Relaxed structures from a DFT study of HCl adsorbed on α-cristobalite SiO2(101) with 4.9 NH2 per nm²

They can include metastable forms and reference structures, such as a clean host or a free molecule. Learned potentials proposed many of the starting structures, and made any amorphous part.

A slab (ClH25N8O56Si32), relaxed in r2SCAN+rVV10 with the first 40 atoms held:
122
Lattice="12.8567 0 0 -2.0524 12.6918 0 0 0 26" pbc="T T F"
H 7.08 2.814 5
H 3.353 5.987 5
H -0.375 9.16 5
H 8.755 12.333 5
H 1.73 0.184 5.474
H 10.859 3.357 5.474
H 7.132 6.53 5.474
H 3.405 9.703 5.474
O 5.86 1.102 6.332
O 2.133 4.275 6.332
O 11.262 7.448 6.332
O 7.535 10.621 6.332
Si 6.589 2.542 6.355
Si 2.862 5.715 6.355
Si -0.866 8.888 6.355
Si 8.264 12.061 6.355
Si 2.254 0.294 6.843
O 9.267 0.518 6.773
Si 11.383 3.467 6.843
O 5.539 3.691 6.773
Si 7.656 6.64 6.843
O 1.812 6.864 6.773
Si 3.929 9.813 6.843
O 10.941 10.037 6.773
O 0 2.816 6.898
O 9.129 5.989 6.898
O 5.402 9.162 6.898
O 1.675 12.335 6.898
Si 5.232 0.017 7.345
O 2.383 1.84 7.29
Si 1.505 3.19 7.345
O 11.512 5.013 7.29
Si 10.634 6.363 7.345
O 7.785 8.186 7.29
Si 6.907 9.536 7.345
O 4.058 11.358 7.29
O 7.806 2.577 7.414
O 4.078 5.75 7.414
O 0.351 8.923 7.414
O 9.48 12.096 7.414
Si 9.104 1.721 7.845
Si 5.376 4.891 7.848
Si 1.647 8.065 7.848
O 10.408 2.672 7.866
O 6.678 5.85 7.864
O 2.954 9.018 7.867
Si 10.782 11.238 7.854
O -0.772 12.193 7.865
O 5.267 0.672 8.809
O 1.562 3.814 8.833
O 10.667 6.984 8.831
O 6.897 10.166 8.841
O 8.902 1.134 9.338
O 5.174 4.309 9.336
O 1.425 7.502 9.346
O 10.612 10.668 9.358
Si 4.654 0.436 10.272
O 0.184 2.163 10.321
Si 0.969 3.577 10.313
Si 10.087 6.749 10.315
Si 6.355 9.887 10.333
O 1.896 11.674 10.321
O 9.302 5.34 10.368
O 5.583 8.472 10.356
O 3.622 1.607 10.63
O -0.049 4.785 10.649
O 9.077 7.961 10.659
Si 9.522 1.318 10.822
Si 5.766 4.439 10.836
Si 2.025 7.639 10.839
O 5.301 11.042 10.794
O 10.98 0.649 10.919
O 7.241 3.795 10.908
O 3.497 6.981 10.897
Si -1.675 10.841 10.866
O -0.193 10.209 11.008
O 5.896 0.498 11.313
O 9.624 2.861 11.263
O 5.892 5.996 11.281
O 2.171 9.191 11.295
O -1.57 12.391 11.309
Si 12.484 1.075 11.382
O 2.142 3.58 11.427
Si 8.737 4.215 11.39
O 11.296 6.776 11.386
Si 5.007 7.341 11.364
O 7.567 9.939 11.394
Si 1.34 10.583 11.383
Si 5.137 12.346 11.724
O 8.533 0.51 11.831
Si 3.458 2.714 11.826
O 4.765 3.671 11.834
Si -0.26 5.904 11.809
Si 8.886 9.086 11.814
O 1.05 6.864 11.872
O 10.191 10.044 11.869
N -0.223 1.737 12.939
N 1.635 11.241 12.942
N 8.883 4.806 12.979
N 5.129 7.929 12.974
H -0.407 2.728 13.065
H 8.664 5.784 13.135
H 1.404 12.228 13.069
H 4.476 8.665 13.211
N 3.295 1.955 13.327
N -0.524 5.178 13.321
N 8.627 8.385 13.338
H 3.77 11.472 13.408
N 4.716 11.884 13.394
H 11.37 5.073 13.617
H 12.297 1.214 13.733
H 8.482 4.235 13.715
H 5.078 7.216 13.69
H 7.674 8.308 13.664
H 1.274 10.722 13.732
H 2.388 1.939 13.77
H 5.374 11.28 13.877
H 6.669 0.19 13.984
H 4.076 1.989 13.977
H 0.1 5.348 14.092
H 9.282 8.517 14.091
Cl 6.452 1.741 14.706

A slab (ClH25N8O56Si32), relaxed in r2SCAN+rVV10 with the first 40 atoms held:
122
Lattice="12.8567 0 0 -2.0524 12.6918 0 0 0 26" pbc="T T F"
H 7.08 2.814 5
H 3.353 5.987 5
H -0.375 9.16 5
H 8.755 12.333 5
H 1.73 0.184 5.474
H 10.859 3.357 5.474
H 7.132 6.53 5.474
H 3.405 9.703 5.474
O 5.86 1.102 6.332
O 2.133 4.275 6.332
O 11.262 7.448 6.332
O 7.535 10.621 6.332
Si 6.589 2.542 6.355
Si 2.862 5.715 6.355
Si -0.866 8.888 6.355
Si 8.264 12.061 6.355
Si 2.254 0.294 6.843
O 9.267 0.518 6.773
Si 11.383 3.467 6.843
O 5.539 3.691 6.773
Si 7.656 6.64 6.843
O 1.812 6.864 6.773
Si 3.929 9.813 6.843
O 10.941 10.037 6.773
O 0 2.816 6.898
O 9.129 5.989 6.898
O 5.402 9.162 6.898
O 1.675 12.335 6.898
Si 5.232 0.017 7.345
O 2.383 1.84 7.29
Si 1.505 3.19 7.345
O 11.512 5.013 7.29
Si 10.634 6.363 7.345
O 7.785 8.186 7.29
Si 6.907 9.536 7.345
O 4.058 11.358 7.29
O 7.806 2.577 7.414
O 4.078 5.75 7.414
O 0.351 8.923 7.414
O 9.48 12.096 7.414
Si 5.374 4.894 7.849
Si 1.649 8.063 7.846
Si 10.781 11.24 7.849
Si 9.104 1.718 7.853
O 10.407 2.673 7.866
O 6.681 5.846 7.867
O 2.955 9.016 7.864
O -0.775 12.195 7.862
O 5.251 0.634 8.834
O 1.523 3.831 8.823
O 10.649 6.982 8.838
O 6.984 10.167 8.827
O 1.449 7.453 9.323
O 10.591 10.667 9.344
O 8.898 1.149 9.353
O 5.149 4.362 9.359
Si 4.64 0.428 10.315
O 0.149 2.173 10.321
Si 0.922 3.595 10.299
O 9.272 5.306 10.325
Si 10.056 6.722 10.312
O 5.558 8.499 10.255
Si 6.332 9.93 10.271
O 1.746 11.743 10.362
O 3.672 1.672 10.649
O 5.287 11.112 10.581
O -0.115 4.779 10.66
O 9.023 7.908 10.696
Si 1.981 7.673 10.834
Si 9.456 1.291 10.866
O 7.186 3.842 10.949
Si 5.722 4.501 10.863
Si -1.717 10.847 10.858
O 10.936 0.668 10.985
O 3.463 7.021 10.982
O -0.257 10.192 11.026
O 2.146 9.238 11.16
O 9.542 2.839 11.334
O 5.864 6.069 11.316
Si 4.979 7.412 11.286
O -1.607 12.399 11.295
O 5.857 0.412 11.383
Si 12.457 1.086 11.389
O 2.123 3.629 11.377
Si 8.704 4.22 11.384
O 11.226 6.746 11.421
O 7.473 9.913 11.42
Si 1.28 10.586 11.405
Si 3.431 2.777 11.817
Si -0.291 5.912 11.817
O 0.982 6.902 11.824
Si 8.819 9.081 11.791
O 10.087 10.081 11.823
Si 5.099 12.214 11.768
O 8.465 0.471 11.856
O 4.727 3.758 11.89
N -0.185 1.748 12.942
N 5.099 8.163 12.913
H 5.189 9.194 12.894
N 8.866 4.875 12.955
N 1.606 11.086 12.986
H -0.331 2.744 13.083
H 8.432 5.778 13.11
N 4.9 11.359 13.236
N 3.19 2.046 13.33
N 8.533 8.358 13.326
H 1.307 11.989 13.327
N -0.46 5.207 13.355
H 5.912 7.817 13.423
H 3.927 11.164 13.47
H 2.221 1.902 13.589
H 4.163 8.045 13.565
H 12.361 1.228 13.749
H 8.649 4.263 13.729
H 11.45 5.111 13.697
H 9.331 7.847 13.688
H 1.661 10.373 13.707
H 8.24 9.005 14.048
H 3.737 2.356 14.116
H 0.162 5.54 14.079
H 5.383 11.702 14.054
Cl 2.717 8.196 14.538

A slab (ClH25N8O56Si32), relaxed in r2SCAN+rVV10 with the first 40 atoms held:
122
Lattice="12.8567 0 0 -2.0524 12.6918 0 0 0 26" pbc="T T F"
H 7.08 2.814 5
H 3.353 5.987 5
H -0.375 9.16 5
H 8.755 12.333 5
H 1.73 0.184 5.474
H 10.859 3.357 5.474
H 7.132 6.53 5.474
H 3.405 9.703 5.474
O 5.86 1.102 6.332
O 2.133 4.275 6.332
O 11.262 7.448 6.332
O 7.535 10.621 6.332
Si 6.589 2.542 6.355
Si 2.862 5.715 6.355
Si -0.866 8.888 6.355
Si 8.264 12.061 6.355
Si 2.254 0.294 6.843
O 9.267 0.518 6.773
Si 11.383 3.467 6.843
O 5.539 3.691 6.773
Si 7.656 6.64 6.843
O 1.812 6.864 6.773
Si 3.929 9.813 6.843
O 10.941 10.037 6.773
O 0 2.816 6.898
O 9.129 5.989 6.898
O 5.402 9.162 6.898
O 1.675 12.335 6.898
Si 5.232 0.017 7.345
O 2.383 1.84 7.29
Si 1.505 3.19 7.345
O 11.512 5.013 7.29
Si 10.634 6.363 7.345
O 7.785 8.186 7.29
Si 6.907 9.536 7.345
O 4.058 11.358 7.29
O 7.806 2.577 7.414
O 4.078 5.75 7.414
O 0.351 8.923 7.414
O 9.48 12.096 7.414
Si 9.104 1.718 7.848
Si 5.374 4.892 7.849
Si 10.778 11.24 7.845
O 10.406 2.677 7.864
O 6.681 5.845 7.867
Si 1.653 8.065 7.854
O 2.955 9.02 7.865
O -0.774 12.191 7.865
O 5.292 0.641 8.832
O 1.537 3.81 8.832
O 10.623 6.993 8.841
O 6.941 10.192 8.809
O 8.901 1.134 9.335
O 5.154 4.33 9.347
O 10.577 10.652 9.337
O 1.484 7.495 9.358
Si 4.699 0.405 10.313
Si 0.958 3.578 10.317
Si 10.083 6.716 10.335
O 5.626 8.501 10.323
Si 6.331 9.957 10.273
O 1.861 11.683 10.321
O 0.172 2.17 10.373
O 9.31 5.301 10.36
O 3.681 1.613 10.648
O 5.298 11.126 10.634
O -0.05 4.791 10.662
Si 9.496 1.265 10.834
Si 5.754 4.466 10.84
O 9.029 7.871 10.796
Si -1.657 10.838 10.819
O 10.97 0.619 10.904
O 7.226 3.808 10.899
Si 2.055 7.67 10.866
O -0.199 10.168 10.915
O 3.537 7.038 11.009
O 9.624 2.824 11.276
O 5.9 6.019 11.297
O 2.161 9.22 11.307
O 7.575 10.02 11.312
O -1.553 12.382 11.258
O 5.871 0.408 11.428
Si 12.464 1.041 11.391
O 2.168 3.604 11.387
Si 8.737 4.167 11.366
O 11.296 6.769 11.394
Si 5.07 7.411 11.384
Si 1.304 10.595 11.38
Si 8.867 9.176 11.723
O 8.494 0.5 11.834
Si 3.469 2.731 11.809
Si -0.242 5.917 11.816
O 10.212 10.03 11.83
Si 5.135 12.235 11.828
O 4.779 3.692 11.873
O 1.064 6.875 11.87
N 5.366 8.069 12.944
N 1.451 11.256 12.937
N -0.252 1.624 12.982
N 8.862 4.748 12.978
H 12.381 2.601 13.142
H 5.133 9.056 13.071
H 1.264 12.247 13.063
H 8.208 5.481 13.222
N 3.207 2.004 13.32
N -0.503 5.222 13.341
N 4.973 11.479 13.33
H 7.502 8.312 13.416
N 8.449 8.722 13.397
H 2.245 1.899 13.621
H 12.202 1.047 13.712
H 8.816 4.03 13.69
H 11.401 5.144 13.667
H 5.007 7.55 13.734
H 1.111 10.733 13.73
H 4.068 11.467 13.775
H 9.108 8.119 13.881
H 8.36 9.725 13.978
H 5.755 11.521 13.979
H 3.834 2.167 14.09
H 0.155 5.345 14.093
Cl 8.167 11.293 14.678

A slab (ClH25N8O56Si32), relaxed in r2SCAN+rVV10 with the first 40 atoms held:
122
Lattice="12.8567 0 0 -2.0524 12.6918 0 0 0 26" pbc="T T F"
H 7.08 2.814 5
H 3.353 5.987 5
H -0.375 9.16 5
H 8.755 12.333 5
H 1.73 0.184 5.474
H 10.859 3.357 5.474
H 7.132 6.53 5.474
H 3.405 9.703 5.474
O 5.86 1.102 6.332
O 2.133 4.275 6.332
O 11.262 7.448 6.332
O 7.535 10.621 6.332
Si 6.589 2.542 6.355
Si 2.862 5.715 6.355
Si -0.866 8.888 6.355
Si 8.264 12.061 6.355
Si 2.254 0.294 6.843
O 9.267 0.518 6.773
Si 11.383 3.467 6.843
O 5.539 3.691 6.773
Si 7.656 6.64 6.843
O 1.812 6.864 6.773
Si 3.929 9.813 6.843
O 10.941 10.037 6.773
O 0 2.816 6.898
O 9.129 5.989 6.898
O 5.402 9.162 6.898
O 1.675 12.335 6.898
Si 5.232 0.017 7.345
O 2.383 1.84 7.29
Si 1.505 3.19 7.345
O 11.512 5.013 7.29
Si 10.634 6.363 7.345
O 7.785 8.186 7.29
Si 6.907 9.536 7.345
O 4.058 11.358 7.29
O 7.806 2.577 7.414
O 4.078 5.75 7.414
O 0.351 8.923 7.414
O 9.48 12.096 7.414
Si 9.105 1.721 7.848
Si 10.778 11.239 7.848
O 10.409 2.673 7.866
Si 5.374 4.892 7.851
O 6.681 5.842 7.865
Si 1.649 8.065 7.853
O 2.954 9.019 7.865
O -0.773 12.192 7.863
O 5.268 0.638 8.836
O 1.537 3.817 8.827
O 10.643 6.99 8.835
O 6.976 10.172 8.822
O 8.896 1.155 9.348
O 5.148 4.324 9.346
O 10.57 10.661 9.337
O 1.457 7.5 9.356
Si 4.635 0.402 10.297
O 0.148 2.181 10.349
Si 0.936 3.591 10.304
O 9.291 5.318 10.336
Si 10.061 6.743 10.318
O 5.632 8.431 10.251
Si 6.365 9.87 10.275
O 1.798 11.685 10.316
O -0.074 4.802 10.641
O 5.289 11.044 10.599
O 3.642 1.612 10.659
O 9.042 7.923 10.728
Si 5.733 4.481 10.847
Si -1.734 10.841 10.847
Si 9.47 1.308 10.854
O 7.203 3.825 10.926
Si 2.002 7.68 10.869
O 10.937 0.665 10.967
O 3.481 7.05 11.018
O -0.267 10.178 10.977
O 9.559 2.848 11.333
O 5.855 6.032 11.29
O 2.105 9.232 11.307
O -1.595 12.397 11.263
O 5.841 0.379 11.396
Si 12.455 1.071 11.396
O 2.141 3.617 11.381
Si 8.709 4.228 11.383
O 11.264 6.769 11.396
Si 5.015 7.419 11.361
O 7.505 9.935 11.407
Si 1.242 10.602 11.391
Si 5.12 12.219 11.68
O 8.445 0.488 11.819
Si 3.439 2.747 11.81
Si -0.281 5.913 11.809
Si 8.827 9.09 11.844
O 10.11 10.08 11.839
O 4.753 3.694 11.87
O 1.018 6.882 11.876
N 5.109 8.213 12.881
N 1.459 11.277 12.942
N -0.203 1.694 12.968
N 8.857 4.881 12.955
H -0.401 2.68 13.11
H 8.42 5.784 13.108
H 4.718 10.357 13.055
H 1.253 12.265 13.062
N 4.9 11.36 13.234
N 3.189 2.007 13.323
N -0.53 5.174 13.32
H 6.051 8.313 13.257
N 8.5 8.404 13.365
H 2.214 1.876 13.576
H 11.363 5.093 13.621
H 4.519 7.832 13.61
H 12.272 1.152 13.733
H 8.636 4.27 13.729
H 1.108 10.76 13.735
H 9.262 7.887 13.786
H 4.107 11.708 13.769
H 5.822 11.336 13.886
H 8.169 9.107 14.037
H 3.729 2.321 14.114
H 0.084 5.381 14.091
Cl 7.273 11.06 14.879

A slab (ClH25N8O56Si32), relaxed in r2SCAN+rVV10 with the first 40 atoms held:
122
Lattice="12.8567 0 0 -2.0524 12.6918 0 0 0 26" pbc="T T F"
H 7.08 2.814 5
H 3.353 5.987 5
H -0.375 9.16 5
H 8.755 12.333 5
H 1.73 0.184 5.474
H 10.859 3.357 5.474
H 7.132 6.53 5.474
H 3.405 9.703 5.474
O 5.86 1.102 6.332
O 2.133 4.275 6.332
O 11.262 7.448 6.332
O 7.535 10.621 6.332
Si 6.589 2.542 6.355
Si 2.862 5.715 6.355
Si -0.866 8.888 6.355
Si 8.264 12.061 6.355
Si 2.254 0.294 6.843
O 9.267 0.518 6.773
Si 11.383 3.467 6.843
O 5.539 3.691 6.773
Si 7.656 6.64 6.843
O 1.812 6.864 6.773
Si 3.929 9.813 6.843
O 10.941 10.037 6.773
O 0 2.816 6.898
O 9.129 5.989 6.898
O 5.402 9.162 6.898
O 1.675 12.335 6.898
Si 5.232 0.017 7.345
O 2.383 1.84 7.29
Si 1.505 3.19 7.345
O 11.512 5.013 7.29
Si 10.634 6.363 7.345
O 7.785 8.186 7.29
Si 6.907 9.536 7.345
O 4.058 11.358 7.29
O 7.806 2.577 7.414
O 4.078 5.75 7.414
O 0.351 8.923 7.414
O 9.48 12.096 7.414
Si 10.777 11.239 7.846
Si 9.104 1.719 7.853
O 10.408 2.673 7.865
Si 5.376 4.892 7.852
O 6.681 5.846 7.865
Si 1.649 8.065 7.853
O 2.954 9.018 7.865
O -0.774 12.19 7.867
O 5.267 0.653 8.824
O 1.538 3.827 8.824
O 10.672 7 8.824
O 6.943 10.178 8.822
O 10.565 10.664 9.346
O 8.906 1.153 9.353
O 5.173 4.33 9.353
O 1.446 7.505 9.355
Si 4.664 0.429 10.298
O 0.146 2.194 10.333
Si 0.937 3.605 10.3
O 9.283 5.373 10.345
Si 10.079 6.78 10.302
O 5.572 8.532 10.333
Si 6.34 9.954 10.295
O 1.834 11.702 10.333
O 3.643 1.633 10.634
O -0.08 4.813 10.639
O 9.076 8.003 10.637
O 5.321 11.154 10.639
Si -1.702 10.86 10.833
Si 9.469 1.331 10.861
Si 5.739 4.503 10.86
Si 2.015 7.679 10.861
O 10.943 0.687 10.99
O 7.214 3.862 10.979
O 3.491 7.041 10.977
O -0.243 10.199 10.971
O 9.58 2.887 11.289
O 5.851 6.057 11.299
O 2.12 9.233 11.3
O -1.599 12.406 11.277
O 5.861 0.452 11.383
Si 12.464 1.096 11.393
O 2.138 3.625 11.379
Si 8.733 4.265 11.391
O 11.276 6.805 11.385
Si 5.011 7.439 11.389
O 7.547 9.983 11.374
Si 1.277 10.612 11.393
Si 3.442 2.755 11.794
Si -0.277 5.932 11.801
Si 8.839 9.109 11.795
Si 5.116 12.278 11.798
O 8.473 0.547 11.871
O 4.748 3.715 11.871
O 1.028 6.89 11.876
O 10.155 10.091 11.884
N 5.229 8.098 12.949
N -0.152 1.721 12.957
N 8.949 4.909 12.957
N 1.461 11.274 12.953
H -0.373 2.697 13.13
H 8.745 5.895 13.095
H 5.028 9.087 13.076
H 1.293 12.272 13.059
N 3.194 2.007 13.304
N -0.532 5.189 13.313
N 8.595 8.387 13.314
N 4.865 11.532 13.309
H 10.513 10.677 13.484
H 2.222 1.892 13.571
H 11.352 5.085 13.578
H 7.623 8.297 13.59
H 3.894 11.436 13.586
H 12.459 1.145 13.749
H 8.612 4.373 13.744
H 4.879 7.574 13.738
H 1.035 10.782 13.727
H 3.767 2.275 14.088
H 0.037 5.468 14.096
H 9.183 8.631 14.095
H 5.448 11.793 14.087
Cl 10.8 11.081 14.704

A slab (ClH25N8O56Si32), relaxed in r2SCAN+rVV10 with the first 40 atoms held:
122
Lattice="12.8567 0 0 -2.0524 12.6918 0 0 0 26" pbc="T T F"
H 7.08 2.814 5
H 3.353 5.987 5
H -0.375 9.16 5
H 8.755 12.333 5
H 1.73 0.184 5.474
H 10.859 3.357 5.474
H 7.132 6.53 5.474
H 3.405 9.703 5.474
O 5.86 1.102 6.332
O 2.133 4.275 6.332
O 11.262 7.448 6.332
O 7.535 10.621 6.332
Si 6.589 2.542 6.355
Si 2.862 5.715 6.355
Si -0.866 8.888 6.355
Si 8.264 12.061 6.355
Si 2.254 0.294 6.843
O 9.267 0.518 6.773
Si 11.383 3.467 6.843
O 5.539 3.691 6.773
Si 7.656 6.64 6.843
O 1.812 6.864 6.773
Si 3.929 9.813 6.843
O 10.941 10.037 6.773
O 0 2.816 6.898
O 9.129 5.989 6.898
O 5.402 9.162 6.898
O 1.675 12.335 6.898
Si 5.232 0.017 7.345
O 2.383 1.84 7.29
Si 1.505 3.19 7.345
O 11.512 5.013 7.29
Si 10.634 6.363 7.345
O 7.785 8.186 7.29
Si 6.907 9.536 7.345
O 4.058 11.358 7.29
O 7.806 2.577 7.414
O 4.078 5.75 7.414
O 0.351 8.923 7.414
O 9.48 12.096 7.414
Si 5.375 4.892 7.849
Si 9.104 1.719 7.852
O 10.409 2.672 7.865
O 6.681 5.844 7.867
Si 1.648 8.065 7.852
O 2.954 9.018 7.865
Si 10.778 11.238 7.852
O -0.774 12.191 7.865
O 5.274 0.655 8.822
O 1.543 3.832 8.822
O 10.671 7.004 8.822
O 6.934 10.172 8.825
O 8.901 1.155 9.352
O 5.167 4.324 9.353
O 1.446 7.5 9.353
O 10.573 10.676 9.353
Si 4.677 0.421 10.296
O 0.191 2.179 10.343
Si 0.953 3.603 10.3
O 9.302 5.345 10.321
Si 10.072 6.769 10.296
O 5.57 8.512 10.332
Si 6.339 9.937 10.302
O 1.847 11.697 10.331
O 3.65 1.623 10.629
O -0.072 4.797 10.649
O 9.045 7.965 10.641
O 5.308 11.129 10.654
Si 5.753 4.497 10.848
Si 9.473 1.324 10.857
Si 2.01 7.672 10.861
Si -1.713 10.844 10.858
O 10.953 0.691 10.967
O 7.224 3.86 10.979
O 3.484 7.028 10.983
O -0.237 10.203 10.968
O 9.58 2.876 11.3
O 5.83 6.038 11.316
O 2.124 9.224 11.299
O -1.602 12.395 11.306
O 5.878 0.46 11.375
Si 12.469 1.087 11.391
O 2.171 3.642 11.367
Si 8.749 4.263 11.391
O 11.27 6.792 11.379
Si 5.002 7.432 11.396
O 7.543 9.964 11.377
Si 1.28 10.605 11.385
Si 3.441 2.734 11.792
Si -0.283 5.925 11.802
Si 8.847 9.094 11.795
Si 5.123 12.268 11.801
O 8.489 0.523 11.865
O 4.797 3.655 11.881
O 1.021 6.886 11.876
O 10.156 10.05 11.868
N 8.956 4.928 12.947
N 1.489 11.262 12.946
N -0.184 1.745 12.954
N 5.222 8.09 12.953
H -0.387 2.735 13.077
H 8.791 5.925 13.06
H 5.06 9.085 13.085
H 1.279 12.248 13.074
H 5.9 3.032 13.229
N 3.162 2.008 13.3
N -0.54 5.183 13.314
N 8.6 8.353 13.309
N 4.872 11.528 13.318
H 3.889 11.411 13.547
H 2.19 1.93 13.578
H 11.342 5.078 13.578
H 7.627 8.248 13.579
H 12.307 1.223 13.738
H 8.549 4.421 13.722
H 4.877 7.572 13.748
H 1.147 10.732 13.735
H 3.783 2.143 14.081
H 0.028 5.458 14.098
H 9.168 8.639 14.09
H 5.364 11.926 14.104
Cl 6.512 2.637 14.315

A slab (ClH25N8O56Si32), relaxed in r2SCAN+rVV10 with the first 40 atoms held:
122
Lattice="12.8567 0 0 -2.0524 12.6918 0 0 0 26" pbc="T T F"
H 7.08 2.814 5
H 3.353 5.987 5
H -0.375 9.16 5
H 8.755 12.333 5
H 1.73 0.184 5.474
H 10.859 3.357 5.474
H 7.132 6.53 5.474
H 3.405 9.703 5.474
O 5.86 1.102 6.332
O 2.133 4.275 6.332
O 11.262 7.448 6.332
O 7.535 10.621 6.332
Si 6.589 2.542 6.355
Si 2.862 5.715 6.355
Si -0.866 8.888 6.355
Si 8.264 12.061 6.355
Si 2.254 0.294 6.843
O 9.267 0.518 6.773
Si 11.383 3.467 6.843
O 5.539 3.691 6.773
Si 7.656 6.64 6.843
O 1.812 6.864 6.773
Si 3.929 9.813 6.843
O 10.941 10.037 6.773
O 0 2.816 6.898
O 9.129 5.989 6.898
O 5.402 9.162 6.898
O 1.675 12.335 6.898
Si 5.232 0.017 7.345
O 2.383 1.84 7.29
Si 1.505 3.19 7.345
O 11.512 5.013 7.29
Si 10.634 6.363 7.345
O 7.785 8.186 7.29
Si 6.907 9.536 7.345
O 4.058 11.358 7.29
O 7.806 2.577 7.414
O 4.078 5.75 7.414
O 0.351 8.923 7.414
O 9.48 12.096 7.414
Si 5.375 4.893 7.846
Si 9.104 1.719 7.853
O 10.408 2.672 7.865
O 6.681 5.844 7.867
Si 1.649 8.065 7.852
O 2.953 9.019 7.864
Si 10.778 11.238 7.852
O -0.774 12.192 7.865
O 5.271 0.653 8.825
O 1.542 3.831 8.822
O 10.669 6.999 8.824
O 6.939 10.173 8.824
O 5.163 4.318 9.346
O 8.901 1.158 9.355
O 1.452 7.499 9.353
O 10.576 10.676 9.353
Si 4.676 0.435 10.302
O 0.167 2.188 10.334
Si 0.937 3.609 10.295
O 9.285 5.359 10.332
Si 10.065 6.777 10.298
O 5.545 8.542 10.334
Si 6.337 9.953 10.3
O 1.825 11.722 10.345
O 3.674 1.66 10.635
O -0.08 4.812 10.637
O 9.046 7.982 10.633
O 5.323 11.161 10.638
Si 5.753 4.516 10.833
Si 9.469 1.335 10.861
Si 2.014 7.678 10.86
Si -1.716 10.85 10.86
O 10.944 0.695 10.98
O 7.211 3.853 10.972
O 3.487 7.033 10.991
O -0.241 10.208 10.98
O 9.575 2.889 11.297
O 5.856 6.062 11.274
O 2.125 9.235 11.287
O -1.604 12.404 11.297
O 5.872 0.46 11.386
Si 12.464 1.094 11.389
O 2.143 3.638 11.375
Si 8.731 4.268 11.393
O 11.261 6.797 11.384
Si 5.008 7.443 11.393
O 7.538 9.972 11.379
Si 1.278 10.612 11.391
Si 3.437 2.764 11.795
Si -0.287 5.934 11.797
Si 8.843 9.103 11.794
Si 5.124 12.279 11.801
O 8.481 0.547 11.876
O 4.751 3.748 11.884
O 1.017 6.896 11.871
O 10.149 10.063 11.871
N -0.173 1.752 12.95
N 8.916 4.928 12.953
N 5.25 8.067 12.958
N 1.494 11.255 12.957
H -0.374 2.74 13.077
H 8.749 5.926 13.059
H 5.03 9.043 13.131
H 1.292 12.241 13.096
N 3.196 2.041 13.313
N -0.536 5.187 13.308
N 8.595 8.353 13.303
N 4.871 11.536 13.313
H 5.12 4.328 13.48
H 2.224 1.951 13.591
H 11.351 5.093 13.589
H 7.623 8.237 13.57
H 3.898 11.431 13.579
H 12.335 1.227 13.739
H 8.491 4.436 13.727
H 5.004 7.49 13.75
H 1.157 10.719 13.744
H 3.786 2.284 14.093
H 0.052 5.443 14.085
H 9.169 8.618 14.087
H 5.44 11.816 14.096
Cl 5.417 4.732 14.698

A slab (ClH25N8O56Si32), relaxed in r2SCAN+rVV10 with the first 40 atoms held:
122
Lattice="12.8567 0 0 -2.0524 12.6918 0 0 0 26" pbc="T T F"
H 7.08 2.814 5
H 3.353 5.987 5
H -0.375 9.16 5
H 8.755 12.333 5
H 1.73 0.184 5.474
H 10.859 3.357 5.474
H 7.132 6.53 5.474
H 3.405 9.703 5.474
O 5.86 1.102 6.332
O 2.133 4.275 6.332
O 11.262 7.448 6.332
O 7.535 10.621 6.332
Si 6.589 2.542 6.355
Si 2.862 5.715 6.355
Si -0.866 8.888 6.355
Si 8.264 12.061 6.355
Si 2.254 0.294 6.843
O 9.267 0.518 6.773
Si 11.383 3.467 6.843
O 5.539 3.691 6.773
Si 7.656 6.64 6.843
O 1.812 6.864 6.773
Si 3.929 9.813 6.843
O 10.941 10.037 6.773
O 0 2.816 6.898
O 9.129 5.989 6.898
O 5.402 9.162 6.898
O 1.675 12.335 6.898
Si 5.232 0.017 7.345
O 2.383 1.84 7.29
Si 1.505 3.19 7.345
O 11.512 5.013 7.29
Si 10.634 6.363 7.345
O 7.785 8.186 7.29
Si 6.907 9.536 7.345
O 4.058 11.358 7.29
O 7.806 2.577 7.414
O 4.078 5.75 7.414
O 0.351 8.923 7.414
O 9.48 12.096 7.414
Si 1.648 8.066 7.846
Si 9.103 1.719 7.852
O 10.408 2.673 7.865
Si 5.376 4.892 7.853
O 6.681 5.846 7.865
O 2.954 9.017 7.867
Si 10.778 11.238 7.852
O -0.774 12.192 7.864
O 5.265 0.655 8.823
O 1.543 3.826 8.824
O 10.67 7.005 8.822
O 6.942 10.172 8.824
O 1.436 7.492 9.347
O 8.901 1.156 9.353
O 5.173 4.332 9.355
O 10.581 10.672 9.353
Si 4.661 0.435 10.299
O 0.148 2.205 10.346
Si 0.948 3.61 10.302
O 9.294 5.363 10.333
Si 10.065 6.784 10.295
O 5.555 8.533 10.334
Si 6.336 9.95 10.298
O 1.816 11.717 10.331
O 3.647 1.643 10.637
O -0.053 4.836 10.634
O 9.048 7.987 10.636
O 5.318 11.156 10.632
Si 2.024 7.691 10.834
Si 9.465 1.332 10.86
Si 5.741 4.508 10.861
Si -1.714 10.852 10.86
O 10.94 0.69 10.983
O 7.216 3.869 10.98
O 3.482 7.028 10.976
O -0.241 10.207 10.992
O 9.577 2.886 11.296
O 5.846 6.062 11.298
O 2.128 9.238 11.275
O -1.603 12.41 11.286
O 5.861 0.453 11.38
Si 12.459 1.095 11.392
O 2.143 3.634 11.386
Si 8.736 4.268 11.389
O 11.27 6.812 11.375
Si 5.002 7.441 11.394
O 7.532 9.971 11.384
Si 1.28 10.618 11.393
Si 3.448 2.761 11.8
Si -0.292 5.939 11.794
Si 8.842 9.108 11.797
Si 5.114 12.277 11.794
O 8.472 0.546 11.871
O 4.753 3.721 11.876
O 1.02 6.926 11.885
O 10.145 10.071 11.87
N 8.956 4.926 12.95
N -0.179 1.737 12.958
N 5.191 8.1 12.955
N 1.522 11.246 12.956
H -0.382 2.723 13.097
H 8.755 5.915 13.077
H 5.021 9.098 13.063
H 1.302 12.223 13.126
N 3.194 2.016 13.311
N -0.533 5.213 13.312
N 8.592 8.36 13.307
N 4.867 11.527 13.303
H 1.342 7.547 13.481
H 2.221 1.912 13.577
H 11.351 5.122 13.588
H 7.622 8.266 13.587
H 3.896 11.412 13.571
H 12.341 1.201 13.745
H 8.607 4.401 13.739
H 4.773 7.605 13.73
H 1.275 10.671 13.749
H 3.763 2.295 14.095
H 0.054 5.461 14.093
H 9.181 8.615 14.084
H 5.442 11.792 14.086
Cl 1.604 7.973 14.699
